Relaxed point defects in PbGeS3 (P21/c)

Each is one defect in a periodic cell, named by the atoms that it adds and removes. Nearby atoms may have rearranged, and its site needn't be the most stable one. Unless it was free, the lattice is the bulk crystal's, which may come from another functional.

P in place of one S atom (Ge12PPb12S35, charge -1), relaxed in r2SCAN+rVV10:
60
Lattice="0 10.3969 0 -9.0843 0 6.5841 3.5742 0 13.2227" pbc="T T T"
S -0.571 3.371 0.569
Pb -1.423 6.046 1.471
S -0.311 8.573 2.743
Ge -3.235 3.098 3.341
S -1.488 1.853 3.833
S -2.702 5.147 3.881
S -4.974 2.283 4.524
Pb -2.304 9.51 4.786
Pb -0.237 4.168 5.09
S -4.996 7.429 5.34
S -1.232 7.035 6.023
S -7.212 10.327 6.009
S -0.014 10.346 6.082
Ge -6.735 8.254 6.538
Ge -4.153 2.155 6.641
Ge 0.486 8.264 6.571
S -2.362 3.32 7.129
S -3.69 0.071 7.165
S -5.888 3.016 7.778
S 1.318 2.886 7.905
Pb -3.227 5.985 8.045
Pb -8.527 0.882 8.457
Pb -1.377 0.851 8.497
S -5.901 8.123 8.642
S 1.317 8.12 8.678
S -8.14 5.275 9.285
S -2.206 8.524 9.347
S -0.908 5.247 9.351
Ge -7.653 7.346 9.846
Ge -0.444 7.33 9.862
Ge -5.216 3.065 9.984
Ge 2.166 3.068 9.979
S -3.358 1.908 10.421
S 2.661 5.147 10.493
S -4.611 5.156 10.456
P -6.977 2.122 11.067
S 0.424 2.272 11.18
Pb -4.232 9.674 11.357
Pb -2.34 4.333 11.762
S -6.831 7.495 11.95
S 0.391 7.491 11.967
S -3.121 7.076 12.627
S -1.849 10.363 12.641
Ge -1.372 8.281 13.15
Ge -6.07 2.096 13.17
Ge 1.257 2.139 13.277
S -5.496 0.046 13.822
S 1.755 0.069 13.792
S -4.303 3.316 13.764
S -0.488 2.961 14.457
Pb -5.074 6.024 14.632
Pb -3.2 0.874 15.063
S -0.517 8.137 15.255
S -2.742 5.244 15.912
S -4.005 8.53 15.952
Ge -2.251 7.317 16.452
S -5.155 1.867 17.096
Pb -5.985 9.564 17.965
Pb -4.089 4.361 18.364
S -4.925 7.059 19.246

P in place of one S atom (Ge12PPb12S35, atomic moments summing to 0.5 μB), relaxed in r2SCAN+rVV10:
60
Lattice="0 10.3969 0 -9.0843 0 6.5841 3.5742 0 13.2227" pbc="T T T"
S -0.557 3.34 0.564
Pb -1.393 6.041 1.433
S -0.311 8.536 2.736
Ge -3.253 3.073 3.328
S -1.493 1.868 3.844
S -2.758 5.147 3.866
S -4.987 2.254 4.512
Pb -2.308 9.553 4.732
Pb -0.449 4.339 5.155
S -4.993 7.47 5.334
S -1.246 7.063 6.034
S -7.229 10.34 6.023
S 0.022 10.34 6.037
Ge -6.737 8.265 6.539
Ge -4.147 2.133 6.616
Ge 0.515 8.261 6.559
S -3.656 0.059 7.143
S -2.386 3.332 7.156
S -5.891 2.969 7.768
S 1.325 2.936 7.9
Pb -3.231 6.027 8.045
Pb -8.572 0.857 8.43
Pb -1.347 0.847 8.468
S -5.899 8.123 8.644
S 1.338 8.125 8.667
S -8.146 5.247 9.306
S -0.91 5.25 9.339
S -2.168 8.531 9.327
Ge -7.644 7.32 9.839
Ge -5.134 3.071 9.915
Ge -0.414 7.323 9.855
Ge 2.17 3.072 9.985
S -3.385 1.836 10.44
S -4.598 5.143 10.459
S 2.666 5.147 10.508
P -6.992 2.376 11.122
S 0.426 2.258 11.17
Pb -4.145 9.518 11.346
Pb -2.302 4.318 11.761
S -6.824 7.451 11.949
S 0.424 7.476 11.958
S -3.076 7.037 12.638
S -1.834 10.334 12.631
Ge -6.026 2.158 13.235
Ge -1.33 8.261 13.151
Ge 1.256 2.134 13.271
S -5.511 0.071 13.737
S 1.757 0.062 13.795
S -4.259 3.353 13.792
S -0.496 2.948 14.445
Pb -5.087 6.035 14.658
Pb -3.194 0.851 15.043
S -0.501 8.132 15.258
S -2.738 5.262 15.926
S -4.01 8.546 15.935
Ge -2.25 7.338 16.449
S -5.151 1.863 17.072
Pb -5.983 9.565 17.949
Pb -4.07 4.361 18.355
S -4.915 7.056 19.237
